Relaxed crystal structures

AgCu2SbSe4 (I-42m), relaxed in HSE06:
{"group": "I-42m", "cell": {"a": 5.909, "c": 11.207}, "sites": [["Ag", "2a", 0, 0, 0], ["Cu", "4d", 0, 0.5, 0.25], ["Sb", "2b", 0, 0, 0.5], ["Se", "8i", 0.2404, 0.2404, 0.3624]]}
